Relaxed point defects in BaSnN2 (P212121)

Each is one defect in a periodic cell, named by the atoms that it adds and removes. Nearby atoms may have rearranged, and its site needn't be the most stable one. Unless it was free, the lattice is the bulk crystal's, which may come from another functional.

One N vacancy (Ba16N31Sn16, charge +3), loosely relaxed in r2SCAN+rVV10:
63
Lattice="6.0893 -6.1071 -7.8191 6.0893 6.1071 -7.8191 6.0893 -6.1071 7.8191" pbc="T T T"
N 10.762 -0.527 -12.005
N 13.863 -2.279 -11.285
Sn 11.987 -1.658 -10.884
Ba 9.344 1.525 -10.775
N 11.181 -2.853 -9.504
Sn 12.242 -4.518 -8.764
Ba 8.864 -1.568 -8.785
N 10.596 -5.569 -8.068
N 16.672 -5.541 -8.113
N 10.635 0.529 -8.07
N 7.536 -3.617 -7.532
N 13.625 -3.615 -7.542
N 7.531 2.491 -7.543
Sn 15.275 -4.69 -6.859
Ba 5.851 -1.494 -6.867
Ba 5.818 4.601 -6.902
Sn 9.185 -4.694 -6.833
Ba 11.917 -1.556 -6.767
Sn 9.154 1.421 -6.832
N 8.135 -6.364 -6.124
N 14.283 -6.354 -6.084
N 8.194 -0.277 -6.132
N 10.093 -3.351 -5.553
Ba 6.308 -4.506 -5.015
Sn 15.152 -7.757 -4.874
Sn 9.115 -7.695 -4.912
Ba 12.447 -4.531 -4.865
Sn 9.084 -1.66 -4.869
Ba 6.36 1.482 -4.924
N 10.739 -6.641 -4.18
N 10.708 -0.562 -4.17
N 4.662 -0.545 -4.241
N 13.77 -8.613 -3.622
N 7.654 -2.531 -3.636
N 13.788 -2.479 -3.639
Sn 6.05 -1.386 -2.972
Sn 12.13 -7.517 -2.922
Ba 9.388 -4.58 -2.903
Sn 12.133 -1.42 -2.944
Ba 3.268 1.454 -2.91
Ba 9.403 1.506 -2.931
N 13.175 -5.87 -2.186
N 7.07 0.274 -2.239
N 11.187 -2.857 -1.792
N 5.069 -2.759 -1.751
N 11.193 -8.893 -1.692
Sn 12.228 -10.571 -0.981
Sn 12.232 -4.482 -0.99
Ba 2.771 -1.519 -0.97
Ba 8.915 -1.505 -1.035
Ba 8.932 -7.703 -0.948
Sn 5.994 -4.277 -0.811
N 10.578 -5.549 -0.292
N 7.635 -3.65 0.143
Sn 9.231 -4.726 1.015
Ba 5.874 -1.406 1.073
N 8.138 -6.349 1.707
N 10.106 -9.394 2.156
N 4 -3.303 2.202
N 10.127 -3.296 2.226
Sn 9.092 -7.735 2.921
Ba 6.33 -4.577 2.973
N 7.048 -5.853 5.614

One N vacancy (Ba16N31Sn16, charge -1), loosely relaxed in r2SCAN+rVV10:
63
Lattice="6.0893 -6.1071 -7.8191 6.0893 6.1071 -7.8191 6.0893 -6.1071 7.8191" pbc="T T T"
N 10.742 -0.549 -12.013
N 13.787 -2.474 -11.478
Sn 12.144 -1.416 -10.766
Ba 9.374 1.528 -10.758
N 11.215 -2.811 -9.55
Sn 12.264 -4.488 -8.814
Ba 8.918 -1.539 -8.84
N 16.421 -5.607 -8.285
N 10.557 0.549 -8.154
N 10.746 -5.623 -8.02
N 13.62 -3.586 -7.543
N 7.523 2.503 -7.526
Sn 9.232 -4.533 -7.009
Sn 15.227 -4.727 -6.874
Sn 9.171 1.397 -6.866
Ba 5.832 4.676 -6.884
Ba 5.83 -1.534 -6.846
Ba 11.933 -1.504 -6.82
N 8.21 -6.286 -6.155
N 8.184 -0.329 -6.181
N 14.227 -6.38 -6.067
N 10.193 -3.328 -5.499
Sn 15.191 -7.755 -4.873
Sn 9.085 -7.716 -4.932
Ba 6.377 -4.572 -4.902
Ba 12.435 -4.578 -4.886
Sn 9.132 -1.647 -4.878
Ba 6.353 1.559 -4.904
N 10.752 -6.69 -4.196
N 4.646 -0.57 -4.234
N 10.744 -0.525 -4.179
N 7.683 -2.496 -3.667
N 13.817 -8.6 -3.579
N 13.773 -2.48 -3.603
Ba 9.411 -4.625 -2.976
Sn 6.048 -1.404 -2.962
Sn 12.135 -7.533 -2.912
Sn 12.133 -1.383 -2.895
Ba 3.281 1.463 -2.88
Ba 9.419 1.518 -2.914
N 7.086 0.277 -2.291
N 7.068 -5.842 -2.219
N 13.148 -5.845 -2.183
N 11.189 -8.892 -1.704
N 5.129 -2.796 -1.734
N 11.185 -2.8 -1.705
Ba 8.885 -7.653 -1.009
Sn 6.131 -4.473 -0.984
Sn 12.213 -4.46 -0.966
Ba 8.833 -1.609 -1.021
Ba 2.822 -1.506 -0.927
Sn 12.134 -10.584 -0.712
N 10.596 -5.569 -0.235
N 7.507 -3.653 0.32
Sn 9.172 -4.705 0.995
Ba 5.858 -1.528 1.026
N 8.142 -6.363 1.741
N 10.089 -9.449 2.182
N 4.005 -3.316 2.165
N 10.122 -3.309 2.192
Sn 9.08 -7.768 2.933
Ba 6.329 -4.539 2.99
N 7.008 -5.824 5.739

One Ba vacancy (Ba15N32Sn16, charge -2), loosely relaxed in r2SCAN+rVV10:
63
Lattice="6.0893 -6.1071 -7.8191 6.0893 6.1071 -7.8191 6.0893 -6.1071 7.8191" pbc="T T T"
N 10.706 -0.623 -11.934
N 13.766 -2.488 -11.508
Ba 9.661 1.585 -10.978
Sn 12.163 -1.41 -10.727
N 11.2 -2.821 -9.554
Ba 8.919 -1.424 -8.891
Sn 12.21 -4.479 -8.799
N 16.629 -5.534 -8.157
N 10.582 -5.553 -8.095
N 10.572 0.6 -8.056
N 7.682 -3.605 -7.862
N 13.611 -3.608 -7.56
N 7.451 2.553 -7.525
Sn 9.147 -4.668 -6.872
Sn 15.252 -4.681 -6.863
Ba 11.942 -1.499 -6.894
Sn 9.121 1.461 -6.874
Ba 5.981 -1.844 -6.617
Ba 5.871 4.914 -6.589
N 8.253 -6.378 -6.146
N 14.265 -6.345 -6.079
N 8.15 -0.222 -6.112
N 10.1 -3.273 -5.679
Ba 6.251 1.536 -4.973
Sn 15.163 -7.762 -4.868
Sn 9.124 -7.746 -4.892
Sn 9.111 -1.604 -4.904
Ba 12.402 -4.534 -4.82
N 10.747 -6.658 -4.176
N 10.746 -0.541 -4.196
N 4.606 -0.559 -4.116
N 13.744 -8.62 -3.651
N 7.7 -2.427 -3.661
N 13.782 -2.505 -3.626
Ba 9.04 -4.655 -3.176
Ba 9.319 1.505 -2.955
Sn 12.148 -7.5 -2.916
Sn 12.105 -1.474 -2.95
Sn 6.057 -1.427 -2.924
Ba 3.249 1.518 -2.853
N 13.194 -5.817 -2.235
N 7.078 0.232 -2.164
N 7.078 -6.01 -1.899
N 11.099 -2.973 -1.922
N 11.194 -8.954 -1.794
N 5.151 -2.771 -1.645
Sn 12.211 -10.603 -1.038
Sn 12.187 -4.495 -0.982
Ba 2.779 -1.574 -0.983
Ba 8.956 -1.598 -0.994
Ba 9.007 -7.656 -0.903
Sn 6.136 -4.461 -0.921
N 10.696 -5.647 -0.087
N 7.562 -3.59 0.293
Sn 9.196 -4.698 0.979
Ba 5.859 -1.453 0.978
N 8.116 -6.312 1.75
N 10.027 -9.365 2.15
N 4.018 -3.298 2.159
N 10.1 -3.284 2.175
Sn 9.057 -7.702 2.937
Ba 6.3 -4.552 2.918
N 7.036 -5.932 5.623

One Sn vacancy (Ba16N32Sn15, charge -4), loosely relaxed in r2SCAN+rVV10:
63
Lattice="6.0893 -6.1071 -7.8191 6.0893 6.1071 -7.8191 6.0893 -6.1071 7.8191" pbc="T T T"
N 10.709 -0.586 -12.05
N 13.777 -2.653 -11.518
Sn 12.173 -1.447 -10.814
Ba 9.733 1.472 -10.42
N 11.203 -2.809 -9.566
Sn 12.213 -4.453 -8.779
Ba 8.858 -1.622 -8.84
N 10.535 -5.504 -8.119
N 16.661 -5.549 -8.102
N 10.354 0.362 -8.103
N 13.639 -3.584 -7.559
N 7.491 -3.654 -7.473
N 7.505 2.478 -7.496
Ba 11.933 -1.336 -6.966
Sn 9.173 -4.707 -6.81
Sn 15.264 -4.689 -6.831
Ba 5.811 -1.509 -6.833
Sn 9.151 1.334 -6.846
Ba 5.826 4.589 -6.799
N 14.212 -6.349 -6.154
N 8.158 -6.388 -6.094
N 8.059 -0.282 -6.016
N 10.126 -3.302 -5.635
Sn 15.135 -7.785 -4.971
Sn 9.083 -7.77 -4.851
Ba 12.47 -4.602 -4.881
Sn 9.078 -1.655 -4.889
Ba 6.376 1.509 -4.894
Ba 6.357 -4.591 -4.786
N 10.743 -0.56 -4.253
N 4.673 -0.524 -4.338
N 10.693 -6.651 -4.141
N 13.784 -8.605 -3.624
N 7.68 -2.462 -3.602
N 13.784 -2.498 -3.612
Sn 12.142 -7.511 -2.954
Sn 12.137 -1.388 -2.979
Ba 3.34 1.486 -2.973
Sn 5.985 -1.374 -2.946
Ba 9.391 1.472 -2.935
Ba 9.293 -4.574 -2.823
N 7.266 -6 -2.459
N 13.168 -5.836 -2.223
N 7.046 0.296 -2.209
N 11.211 -8.889 -1.714
N 11.25 -2.718 -1.664
N 4.89 -2.498 -1.723
Sn 12.209 -10.57 -0.97
Ba 8.86 -7.586 -1.008
Sn 12.243 -4.45 -0.996
Ba 8.829 -1.572 -0.975
Ba 2.684 -1.515 -0.969
N 10.604 -5.515 -0.276
N 7.746 -3.347 0.618
Ba 5.757 -1.768 0.72
Sn 9.24 -4.635 1.034
N 8.2 -6.356 1.715
N 10.132 -9.415 2.181
N 3.992 -3.347 2.2
N 10.24 -3.339 2.359
Ba 6.362 -4.504 2.818
Sn 9.101 -7.768 2.944
N 7.034 -5.781 5.545

One Sn vacancy (Ba16N32Sn15, charge -3, atomic moments summing to 0.7 μB), loosely relaxed in r2SCAN+rVV10:
63
Lattice="6.0893 -6.1071 -7.8191 6.0893 6.1071 -7.8191 6.0893 -6.1071 7.8191" pbc="T T T"
N 10.694 -0.563 -12.043
N 13.799 -2.499 -11.43
Sn 12.07 -1.482 -10.796
Ba 9.661 1.505 -10.456
N 11.17 -2.835 -9.542
Sn 12.208 -4.475 -8.764
Ba 8.828 -1.632 -8.827
N 10.537 -5.523 -8.097
N 16.665 -5.543 -8.113
N 10.362 0.356 -8.126
N 7.484 -3.654 -7.453
N 13.631 -3.601 -7.548
N 7.51 2.481 -7.499
Ba 11.923 -1.363 -6.945
Sn 9.157 1.335 -6.858
Sn 9.175 -4.7 -6.801
Sn 15.267 -4.7 -6.836
Ba 5.848 -1.462 -6.833
Ba 5.823 4.594 -6.822
N 14.221 -6.367 -6.17
N 8.138 -6.36 -6.061
N 8.077 -0.262 -5.997
N 10.13 -3.31 -5.612
Sn 15.134 -7.783 -4.967
Sn 9.107 -7.747 -4.875
Ba 12.478 -4.605 -4.892
Sn 9.08 -1.658 -4.883
Ba 6.412 1.547 -4.863
Ba 6.326 -4.554 -4.841
N 4.7 -0.51 -4.363
N 10.745 -0.561 -4.248
N 10.697 -6.642 -4.133
N 13.781 -8.608 -3.634
N 7.676 -2.482 -3.606
N 13.795 -2.491 -3.615
Sn 12.142 -7.515 -2.953
Sn 5.992 -1.364 -2.957
Sn 12.138 -1.395 -2.979
Ba 3.321 1.463 -2.979
Ba 9.418 1.474 -2.935
Ba 9.34 -4.573 -2.849
N 7.169 -6.029 -2.335
N 13.171 -5.84 -2.229
N 7.051 0.317 -2.23
N 4.882 -2.501 -1.756
N 11.215 -8.885 -1.704
N 11.231 -2.749 -1.696
Sn 12.219 -10.565 -0.972
Sn 12.249 -4.457 -0.998
Ba 8.824 -1.569 -0.981
Ba 2.685 -1.5 -0.969
Ba 8.905 -7.651 -0.941
N 10.608 -5.524 -0.292
N 7.752 -3.415 0.521
Ba 5.791 -1.808 0.688
Sn 9.262 -4.642 1.033
N 8.211 -6.367 1.701
N 10.136 -9.402 2.151
N 3.974 -3.349 2.215
N 10.248 -3.33 2.363
Ba 6.378 -4.513 2.811
Sn 9.115 -7.759 2.944
N 7.03 -5.788 5.548

One interstitial N atom (Ba16N33Sn16, charge +1, atomic moments summing to 1.4 μB), loosely relaxed in r2SCAN+rVV10:
65
Lattice="6.0893 -6.1071 -7.8191 6.0893 6.1071 -7.8191 6.0893 -6.1071 7.8191" pbc="T T T"
N 10.796 -0.577 -12.023
N 13.81 -2.622 -11.546
Sn 12.09 -1.701 -10.922
Ba 9.442 1.506 -10.754
N 11.181 -2.857 -9.545
Sn 12.212 -4.494 -8.775
Ba 8.899 -1.558 -8.819
N 10.539 -5.53 -8.114
N 16.652 -5.532 -8.115
N 10.564 0.61 -8.134
N 7.54 -3.602 -7.552
N 13.571 -3.63 -7.489
N 7.491 2.488 -7.514
Ba 5.873 -1.472 -6.875
Ba 11.934 -1.455 -6.859
Ba 5.833 4.615 -6.857
Sn 9.177 -4.68 -6.833
Sn 15.251 -4.694 -6.85
Sn 9.149 1.426 -6.848
N 8.154 -6.343 -6.06
N 8.192 -0.274 -6.145
N 14.277 -6.32 -6.022
N 10.119 -3.304 -5.618
Ba 6.304 -4.487 -5.043
Ba 6.332 1.465 -4.973
Sn 9.117 -7.757 -4.905
Sn 15.198 -7.752 -4.876
Sn 9.102 -1.637 -4.891
Ba 12.455 -4.476 -4.839
N 10.747 -6.666 -4.19
N 4.674 -0.558 -4.241
N 10.758 -0.554 -4.234
N 13.828 -8.585 -3.587
N 7.684 -2.47 -3.641
N 13.818 -2.476 -3.602
Ba 9.409 -4.584 -2.973
Sn 12.148 -1.397 -2.958
Sn 12.167 -7.499 -2.94
Sn 6.057 -1.368 -2.942
Ba 3.287 1.449 -2.927
Ba 9.398 1.458 -2.949
N 6.735 -5.099 -2.404
N 13.178 -5.833 -2.185
N 7.087 0.268 -2.178
N 7.186 -6.273 -2.097
N 11.236 -8.913 -1.76
N 11.199 -2.8 -1.77
N 5.033 -2.575 -1.629
Sn 12.225 -10.569 -0.983
Sn 12.209 -4.454 -0.99
Ba 8.894 -1.56 -0.977
Ba 8.997 -7.798 -0.899
Ba 2.741 -1.522 -0.929
Sn 5.938 -4.123 -0.699
N 10.545 -5.532 -0.308
N 7.525 -3.519 0.407
Sn 9.171 -4.692 0.987
Ba 5.851 -1.302 1.076
N 8.143 -6.341 1.728
N 10.097 -9.363 2.114
N 4.067 -3.269 2.089
N 10.129 -3.299 2.185
Sn 9.097 -7.728 2.934
Ba 6.341 -4.505 2.971
N 7.052 -5.84 5.617

One interstitial N atom (Ba16N33Sn16, charge +3), loosely relaxed in r2SCAN+rVV10:
65
Lattice="6.0893 -6.1071 -7.8191 6.0893 6.1071 -7.8191 6.0893 -6.1071 7.8191" pbc="T T T"
N 10.736 -0.567 -11.937
N 13.811 -2.517 -11.325
Ba 9.443 1.572 -10.8
Sn 12.143 -1.426 -10.702
N 11.205 -2.818 -9.46
Ba 8.953 -1.332 -8.958
Sn 12.359 -4.452 -8.838
N 10.851 -5.71 -8.091
N 16.72 -5.508 -8.066
N 10.606 0.585 -8.05
N 7.854 -4.046 -7.747
N 7.59 2.559 -7.596
N 13.658 -3.593 -7.501
N 8.065 -3.017 -6.957
Sn 9.465 -5.189 -6.797
Sn 15.32 -4.641 -6.811
Ba 11.934 -1.485 -6.846
Ba 5.761 -1.35 -6.811
Sn 9.194 1.487 -6.831
Ba 5.827 4.572 -6.85
N 9.149 -3.083 -6.226
N 8.134 -6.476 -6.052
N 14.285 -6.293 -6.054
N 8.075 -0.091 -6.058
Sn 15.193 -7.725 -4.87
Ba 12.529 -4.579 -4.883
Sn 9.102 -7.812 -4.791
Ba 6.364 -4.589 -4.821
Sn 8.917 -1.397 -4.775
Ba 6.324 1.619 -4.839
N 10.795 -0.741 -4.36
N 10.696 -6.591 -4.214
N 4.622 -0.524 -4.137
N 13.748 -8.577 -3.657
N 7.695 -2.496 -3.578
N 13.775 -2.484 -3.65
Sn 12.147 -7.45 -2.96
Sn 6.029 -1.394 -2.9
Sn 12.131 -1.436 -2.941
Ba 9.418 1.536 -2.943
Ba 3.314 1.553 -2.919
Ba 9.365 -4.587 -2.781
N 13.164 -5.75 -2.309
N 7.138 0.276 -2.281
N 7.07 -5.852 -2.191
N 5.133 -2.799 -1.695
N 11.2 -2.746 -1.673
N 11.298 -8.776 -1.601
Sn 12.159 -10.569 -1.105
Ba 2.815 -1.614 -1.117
Sn 6.156 -4.465 -0.97
Sn 12.267 -4.419 -1.004
Ba 8.892 -7.646 -0.94
Ba 8.879 -1.5 -0.933
N 10.614 -5.487 -0.311
N 7.594 -3.618 0.238
Sn 9.217 -4.674 0.977
Ba 5.933 -1.636 1.056
N 8.198 -6.381 1.645
N 10.174 -9.386 2.236
N 10.104 -3.289 2.218
N 4.051 -3.339 2.298
Sn 9.096 -7.722 2.935
Ba 6.396 -4.608 2.904
N 7.027 -5.808 5.52

One interstitial N atom (Ba16N33Sn16, charge -1), loosely relaxed in r2SCAN+rVV10:
65
Lattice="6.0893 -6.1071 -7.8191 6.0893 6.1071 -7.8191 6.0893 -6.1071 7.8191" pbc="T T T"
N 10.733 -0.551 -12.067
N 13.776 -2.463 -11.508
Sn 12.136 -1.401 -10.807
Ba 9.404 1.451 -10.778
N 11.188 -2.827 -9.668
Sn 12.139 -4.462 -8.788
Ba 8.933 -1.648 -8.779
N 16.685 -5.55 -8.116
N 10.567 0.55 -8.146
N 13.691 -3.618 -7.685
N 7.516 -3.66 -7.52
N 7.504 2.466 -7.503
Sn 9.141 -4.903 -7.104
Sn 15.276 -4.7 -6.887
Ba 5.869 -1.504 -6.866
Sn 9.183 1.414 -6.876
Ba 5.835 4.602 -6.862
Ba 11.921 -1.501 -6.826
N 10.566 -3.688 -6.369
N 8.142 -6.435 -6.15
N 14.27 -6.4 -6.183
N 8.176 -0.246 -6.132
N 10.483 -2.948 -5.13
Sn 9.117 -7.755 -4.918
Sn 15.181 -7.759 -4.922
Ba 12.524 -4.577 -4.875
Ba 6.367 -4.536 -4.928
Ba 6.349 1.575 -4.904
Sn 9.115 -1.445 -4.754
N 4.704 -0.582 -4.289
N 10.749 -6.67 -4.198
N 10.643 -0.308 -3.905
N 13.789 -8.597 -3.643
N 7.692 -2.469 -3.648
N 13.809 -2.456 -3.622
Ba 9.445 -4.545 -2.992
Sn 12.122 -1.394 -2.962
Ba 3.282 1.429 -3.039
Sn 12.154 -7.514 -2.935
Sn 6.036 -1.405 -2.939
Ba 9.288 1.64 -2.78
N 7.067 -5.832 -2.259
N 13.187 -5.88 -2.154
N 7.053 0.241 -2.17
N 5.104 -2.844 -1.784
N 11.223 -8.873 -1.692
N 11.247 -2.78 -1.695
Ba 2.758 -1.683 -1.077
Sn 12.223 -10.58 -1.007
Ba 8.869 -7.575 -0.998
Sn 6.135 -4.478 -1.006
Sn 12.227 -4.478 -0.978
Ba 8.914 -1.543 -1.014
N 4.387 0.395 -0.661
N 10.572 -5.542 -0.302
N 7.515 -3.6 0.255
Sn 9.166 -4.677 0.944
Ba 5.813 -1.461 0.896
N 8.17 -6.342 1.715
N 4.048 -3.287 2.118
N 10.099 -9.439 2.183
N 10.116 -3.312 2.158
Sn 9.11 -7.747 2.91
Ba 6.297 -4.529 2.93
N 7.107 -5.872 5.655

One interstitial N atom (Ba16N33Sn16, charge -3), loosely relaxed in r2SCAN+rVV10:
65
Lattice="6.0893 -6.1071 -7.8191 6.0893 6.1071 -7.8191 6.0893 -6.1071 7.8191" pbc="T T T"
N 10.663 -0.555 -11.931
N 13.719 -2.521 -11.66
Sn 12.154 -1.433 -10.807
Ba 9.349 1.577 -10.744
N 11.252 -2.834 -9.592
Sn 12.3 -4.504 -8.89
Ba 8.885 -1.463 -8.858
N 10.579 0.569 -8.383
N 10.671 -5.554 -8.111
N 16.854 -5.544 -7.796
N 7.666 -3.644 -7.782
N 13.731 -3.617 -7.689
N 7.812 2.47 -7.54
Ba 11.95 -1.493 -6.993
Sn 9.247 -4.654 -6.897
Sn 15.281 -4.65 -6.795
Ba 5.85 -1.717 -6.759
Sn 9.433 1.273 -6.736
Ba 5.94 4.442 -6.74
N 7.968 -0.253 -6.352
N 8.231 -6.359 -6.252
N 14.21 -6.289 -6.037
N 10.121 -3.244 -5.693
N 10.597 0.04 -5.332
Ba 6.317 -4.721 -5.035
Sn 9.094 -1.484 -5.014
Ba 6.318 1.421 -4.956
Sn 9.127 -7.688 -4.934
Sn 15.141 -7.711 -4.858
Ba 12.357 -4.575 -4.924
N 7.338 -2.508 -4.208
N 10.604 -6.541 -3.999
N 4.451 -0.518 -4.035
N 13.56 -2.469 -3.717
N 13.744 -8.546 -3.605
N 9.863 -1.419 -3.087
Ba 9.508 1.381 -3.128
Sn 6.032 -1.451 -3.039
Sn 12.089 -7.496 -2.92
Ba 9.395 -4.205 -2.897
Sn 11.9 -1.493 -2.864
Ba 3.238 1.563 -2.843
N 7.133 -5.834 -2.377
N 13.162 -5.839 -2.25
N 7.102 0.225 -2.325
N 11.18 -8.938 -1.724
N 5.173 -2.746 -1.679
N 11.403 -2.824 -1.319
Ba 8.959 -7.574 -1.116
Sn 6.17 -4.495 -1.105
Sn 12.224 -10.607 -1.024
Ba 2.761 -1.547 -1.042
Sn 12.401 -4.551 -0.822
Ba 8.938 -1.434 -0.76
N 10.759 -5.64 -0.102
N 7.639 -3.674 0.108
Sn 9.249 -4.723 0.939
Ba 5.858 -1.548 0.879
N 8.181 -6.398 1.573
N 4.153 -3.139 2.128
N 10.035 -3.32 2.253
N 10.006 -9.421 2.351
Ba 6.48 -4.536 2.833
Sn 8.973 -7.706 2.949
N 6.881 -5.852 5.435

One interstitial N atom (Ba16N33Sn16, charge +2, atomic moments summing to 0.7 μB), loosely relaxed in r2SCAN+rVV10:
65
Lattice="6.0893 -6.1071 -7.8191 6.0893 6.1071 -7.8191 6.0893 -6.1071 7.8191" pbc="T T T"
N 10.773 -0.57 -11.982
N 13.842 -2.5 -11.339
Ba 9.453 1.528 -10.782
Sn 12.168 -1.415 -10.72
N 11.234 -2.828 -9.515
Ba 8.948 -1.435 -8.906
Sn 12.355 -4.458 -8.83
N 10.837 -5.68 -8.077
N 16.695 -5.525 -8.078
N 10.589 0.571 -8.042
N 7.846 -4.004 -7.82
N 7.583 2.558 -7.595
N 13.657 -3.595 -7.494
N 7.943 -2.953 -6.904
Ba 11.924 -1.506 -6.865
Ba 5.844 4.585 -6.856
Sn 9.422 -5.066 -6.829
Sn 15.317 -4.653 -6.808
Ba 5.746 -1.322 -6.792
Sn 9.179 1.478 -6.818
N 9.198 -2.956 -6.337
N 8.179 -6.476 -6.09
N 14.279 -6.295 -6.033
N 8.054 -0.035 -5.956
Sn 15.203 -7.731 -4.868
Ba 6.398 -4.552 -4.89
Ba 12.519 -4.589 -4.881
Sn 9.131 -7.795 -4.812
Sn 8.932 -1.447 -4.802
Ba 6.301 1.64 -4.796
N 10.802 -0.749 -4.362
N 10.722 -6.6 -4.189
N 4.619 -0.533 -4.112
N 13.761 -8.587 -3.657
N 7.708 -2.501 -3.555
N 13.789 -2.51 -3.641
Sn 12.141 -1.447 -2.951
Ba 9.432 1.503 -2.974
Sn 12.157 -7.472 -2.941
Sn 6.045 -1.401 -2.893
Ba 3.288 1.546 -2.884
Ba 9.361 -4.596 -2.792
N 13.173 -5.775 -2.276
N 7.148 0.267 -2.258
N 7.07 -5.842 -2.182
N 5.129 -2.796 -1.681
N 11.205 -2.762 -1.692
N 11.274 -8.814 -1.626
Sn 12.174 -10.581 -1.065
Ba 2.813 -1.595 -1.081
Ba 8.894 -7.66 -0.951
Sn 6.14 -4.469 -0.957
Sn 12.262 -4.427 -0.997
Ba 8.893 -1.524 -0.937
N 10.585 -5.482 -0.337
N 7.569 -3.62 0.261
Sn 9.202 -4.681 0.972
Ba 5.922 -1.609 1.062
N 8.198 -6.389 1.662
N 10.177 -9.39 2.228
N 10.104 -3.287 2.192
N 4.066 -3.332 2.275
Sn 9.1 -7.736 2.946
Ba 6.394 -4.602 2.905
N 7.012 -5.822 5.523

One interstitial N atom (Ba16N33Sn16, charge -2, atomic moments summing to 0.7 μB), relaxed in r2SCAN+rVV10:
65
Lattice="6.0893 -6.1071 -7.8191 6.0893 6.1071 -7.8191 6.0893 -6.1071 7.8191" pbc="T T T"
N 10.635 -0.551 -11.902
N 13.694 -2.518 -11.662
Sn 12.138 -1.435 -10.798
Ba 9.361 1.588 -10.724
N 11.254 -2.825 -9.559
Sn 12.304 -4.505 -8.885
Ba 8.894 -1.449 -8.878
N 10.63 0.562 -8.227
N 10.686 -5.553 -8.087
N 16.861 -5.546 -7.826
N 7.678 -3.625 -7.776
N 13.751 -3.62 -7.703
N 7.772 2.475 -7.563
Ba 11.964 -1.547 -6.954
Sn 9.243 -4.66 -6.894
Sn 15.298 -4.655 -6.809
Ba 5.832 -1.709 -6.783
Ba 5.914 4.443 -6.765
Sn 9.363 1.301 -6.723
N 7.976 -0.27 -6.364
N 8.216 -6.363 -6.26
N 14.232 -6.32 -6.103
N 10.107 -3.27 -5.649
N 10.588 -0.03 -5.207
Ba 6.308 -4.727 -5.024
Sn 9.032 -1.539 -5.039
Ba 6.299 1.415 -4.96
Sn 9.099 -7.69 -4.937
Sn 15.138 -7.716 -4.873
Ba 12.381 -4.61 -4.934
N 7.366 -2.52 -4.141
N 10.585 -6.559 -4.006
N 4.456 -0.531 -4.042
N 13.574 -2.485 -3.749
N 13.72 -8.556 -3.641
N 9.971 -1.229 -3.179
Ba 9.478 1.47 -3.093
Sn 6.016 -1.454 -3.022
Sn 12.082 -7.501 -2.925
Ba 9.395 -4.243 -2.916
Sn 11.977 -1.478 -2.864
Ba 3.256 1.573 -2.856
N 7.112 -5.833 -2.361
N 13.155 -5.833 -2.279
N 7.092 0.223 -2.331
N 11.191 -8.932 -1.709
N 5.168 -2.764 -1.667
N 11.357 -2.829 -1.392
Ba 8.948 -7.563 -1.115
Sn 6.185 -4.496 -1.069
Sn 12.244 -10.605 -1.027
Ba 2.788 -1.526 -1.028
Sn 12.374 -4.547 -0.86
Ba 8.928 -1.408 -0.836
N 10.749 -5.635 -0.125
N 7.661 -3.646 0.11
Sn 9.256 -4.712 0.937
Ba 5.859 -1.558 0.893
N 8.182 -6.391 1.568
N 4.121 -3.173 2.153
N 10.046 -3.325 2.264
N 10.019 -9.433 2.35
Ba 6.484 -4.533 2.824
Sn 8.984 -7.711 2.93
N 6.939 -5.846 5.444

One interstitial Ba atom (Ba17N32Sn16, charge +2), loosely relaxed in r2SCAN+rVV10:
65
Lattice="6.0893 -6.1071 -7.8191 6.0893 6.1071 -7.8191 6.0893 -6.1071 7.8191" pbc="T T T"
N 10.826 -0.657 -12.163
N 13.879 -2.642 -11.289
Ba 9.349 2.209 -10.969
Sn 12.274 -1.487 -10.821
Ba 9.405 -0.618 -10.021
N 11.165 -2.741 -9.547
Sn 12.175 -4.413 -8.742
N 16.595 -5.525 -8.151
N 10.504 -5.461 -7.976
N 10.67 0.494 -7.948
Ba 9.058 -2.337 -7.72
N 13.591 -3.573 -7.511
N 7.584 2.43 -7.501
N 7.363 -4.021 -7.171
Sn 15.238 -4.669 -6.868
Ba 5.84 4.63 -6.89
Ba 5.826 -1.49 -6.827
Sn 9.198 1.319 -6.786
Ba 12.068 -1.448 -6.666
Sn 9.141 -5.028 -6.488
N 14.228 -6.349 -6.155
N 8.191 -0.363 -5.997
N 8.127 -6.657 -5.919
N 9.977 -3.384 -5.465
Sn 15.204 -7.812 -5.108
Ba 12.394 -4.565 -4.904
Ba 6.364 1.531 -4.888
Ba 6.29 -4.56 -4.79
Sn 9.184 -7.942 -4.748
Sn 9.067 -1.645 -4.61
N 10.76 -6.733 -4.174
N 4.644 -0.555 -4.179
N 10.733 -0.546 -4.128
N 13.668 -2.311 -3.869
N 13.887 -8.544 -3.668
N 7.653 -2.515 -3.422
Sn 12.225 -7.494 -2.916
Sn 12.13 -1.366 -2.876
Ba 3.302 1.504 -2.927
Ba 9.403 -4.675 -2.829
Sn 6.005 -1.381 -2.849
Ba 9.404 1.439 -2.818
N 13.132 -5.668 -2.387
N 7.033 -5.874 -2.19
N 6.985 0.291 -2.13
N 11.244 -2.776 -1.671
N 11.357 -8.858 -1.632
N 5.072 -2.76 -1.611
Ba 8.934 -7.699 -0.978
Sn 6.118 -4.475 -0.95
Sn 12.265 -4.455 -0.971
Ba 8.874 -1.554 -0.974
Sn 12.215 -10.617 -0.905
Ba 2.762 -1.49 -0.818
N 10.631 -5.578 -0.336
N 7.543 -3.579 0.249
Sn 9.216 -4.654 0.847
Ba 5.837 -1.517 0.982
N 8.171 -6.257 1.593
N 10.07 -9.334 2.14
N 10.176 -3.343 2.087
N 4.072 -3.432 2.243
Sn 9.082 -7.583 2.796
Ba 6.371 -4.524 2.964
N 7.103 -5.845 5.683
